Relaxed crystal structures

Fe5Co6Al (P-3m1), relaxed in r2SCAN:
{"group": "P-3m1", "cell": {"a": 4.012, "c": 9.853}, "sites": [["Al", "1a", 0, 0, 0], ["Fe", "1b", 0, 0, 0.5], ["Fe", "2d", "1/3", "2/3", 0.334], ["Fe", "2d", "1/3", "2/3", 0.8361], ["Co", "2c", 0, 0, 0.2541], ["Co", "2d", "1/3", "2/3", 0.0875], ["Co", "2d", "1/3", "2/3", 0.5834]]}
